Relaxed crystal structures

PbMoSe3 (Pma2), relaxed in r2SCAN+rVV10:
{"group": "Pma2", "cell": {"a": 6.43, "b": 12.674, "c": 5.927}, "sites": [["Mo", "2a", 0, 0, 0], ["Mo", "2c", 0.25, 0.0003, 0.4986], ["Se", "4d", -0.0001, 0.1309, 0.3294], ["Se", "2c", 0.25, 0.1301, 0.8292], ["Se", "2c", 0.25, 0.8703, 0.8286], ["Pb", "2c", 0.25, 0.3842, 0.0807], ["Se", "2c", 0.25, 0.6051, 0.0778], ["Pb", "2c", 0.25, 0.6164, 0.5772], ["Se", "2c", 0.25, 0.396, 0.5801]]}

PbSnMo2S6 (Pc), relaxed in r2SCAN+rVV10:
{"group": "Pc", "cell": {"a": 5.602, "b": 12.169, "c": 6.24, "beta": 90.03}, "sites": [["Pb", "2a", 0, 0.1212, 0], ["Sn", "2a", 0.5038, 0.1182, 0.5177], ["Mo", "2a", 0.0579, 0.4999, 0.4267], ["Mo", "2a", 0.5579, 0.4999, 0.1744], ["S", "2a", 0.2264, 0.372, 0.1772], ["S", "2a", 0.2268, 0.372, 0.677], ["S", "2a", 0.7263, 0.3722, 0.4244], ["S", "2a", 0.726, 0.372, -0.0763], ["S", "2a", 0.4987, 0.0914, 0.101], ["S", "2a", -0.0054, 0.099, 0.535]]}

PbSnMo2S6 (Pc), relaxed in r2SCAN:
{"group": "Pc", "cell": {"a": 5.625, "b": 12.559, "c": 6.277, "beta": 90.07}, "sites": [["Pb", "2a", 0, 0.1179, 0], ["Sn", "2a", 0.5061, 0.1153, 0.5155], ["Mo", "2a", 0.0602, 0.4999, 0.4234], ["Mo", "2a", 0.5602, 0.5, 0.172], ["S", "2a", 0.2285, 0.3765, 0.1737], ["S", "2a", 0.2287, 0.3764, 0.6736], ["S", "2a", 0.7284, 0.3765, 0.4221], ["S", "2a", 0.7283, 0.3764, 0.9217], ["S", "2a", 0.4984, 0.0875, 0.1014], ["S", "2a", 0.9942, 0.0948, 0.5416]]}

PbGeMo2S6 (Pc), relaxed in r2SCAN+rVV10:
{"group": "Pc", "cell": {"a": 5.589, "b": 12.006, "c": 6.237, "beta": 89.82}, "sites": [["Pb", "2a", 0, 0.1202, 0], ["Ge", "2a", 0.5323, 0.1099, 0.4744], ["Mo", "2a", 0.0355, 0.4999, 0.4074], ["Mo", "2a", 0.5354, 0.5002, 0.1555], ["S", "2a", 0.2043, 0.3706, 0.1577], ["S", "2a", 0.204, 0.3698, 0.6576], ["S", "2a", 0.7035, 0.3707, 0.4048], ["S", "2a", 0.7037, 0.3701, 0.9051], ["S", "2a", 0.4827, 0.081, 0.0927], ["S", "2a", 0.9586, 0.1029, 0.4575]]}

PbCrO3 (R-3), relaxed in r2SCAN+rVV10:
{"group": "R-3", "cell": {"a": 5.079, "c": 19.2}, "sites": [["Pb", "6c", 0, 0, 0.3873], ["Cr", "6c", 0, 0, 0.1664], ["O", "18f", 0.3825, -0.0005, 0.4451]]}

PbSnMo2S6 (P1), relaxed in r2SCAN+rVV10:
{"group": "P1", "cell": {"a": 5.624, "b": 12.169, "c": 6.231, "alpha": 89.08, "beta": 90, "gamma": 90.05}, "sites": [["Pb", "1a", 0, 0.122, 0], ["Pb", "1a", 0.4993, 0.1224, 0.5005], ["Sn", "1a", -0.0102, 0.8814, 0.4995], ["Sn", "1a", 0.5085, 0.8812, -0.0006], ["S", "1a", 0.4956, 0.0915, 0.0525], ["S", "1a", 1.0038, 0.0916, 0.5506], ["S", "1a", 0.5106, 0.9022, 0.5727], ["S", "1a", 0.9883, 0.9019, 0.0713], ["Mo", "1a", 0.0814, 0.5019, 0.4075], ["Mo", "1a", 0.0813, 0.5021, 0.9077], ["Mo", "1a", 0.5808, 0.5018, 0.1555], ["Mo", "1a", 0.581, 0.5023, 0.6552], ["S", "1a", 0.2496, 0.3741, 0.1621], ["S", "1a", 0.2497, 0.3743, 0.6621], ["S", "1a", 0.7504, 0.3746, 0.4092], ["S", "1a", 0.7491, 0.3746, 0.9086], ["S", "1a", 0.2504, 0.63, 0.154], ["S", "1a", 0.2497, 0.63, 0.6539], ["S", "1a", 0.7501, 0.6302, 0.4007], ["S", "1a", 0.7497, 0.6301, 0.9013]]}

PbSnMo2S6 (P2), relaxed in r2SCAN+rVV10:
{"group": "P2", "cell": {"a": 6.238, "b": 5.615, "c": 12.27, "beta": 82.9}, "sites": [["Pb", "2e", 0.6778, 0, 0.1238], ["Sn", "2e", 0.1741, 0.5053, 0.1171], ["S", "2e", 0.2266, 0.9946, 0.0974], ["S", "2e", 0.7541, 0.5, 0.0955], ["Mo", "1b", 0, 0.072, 0.5], ["Mo", "1d", 0.5, 0.0722, 0.5], ["Mo", "2e", 0.2494, 0.572, 0.5], ["S", "2e", 0.2813, 0.241, 0.3721], ["S", "2e", 0.7819, 0.2408, 0.3723], ["S", "2e", 0.0308, 0.7405, 0.372], ["S", "2e", 0.5301, 0.7402, 0.3725]]}
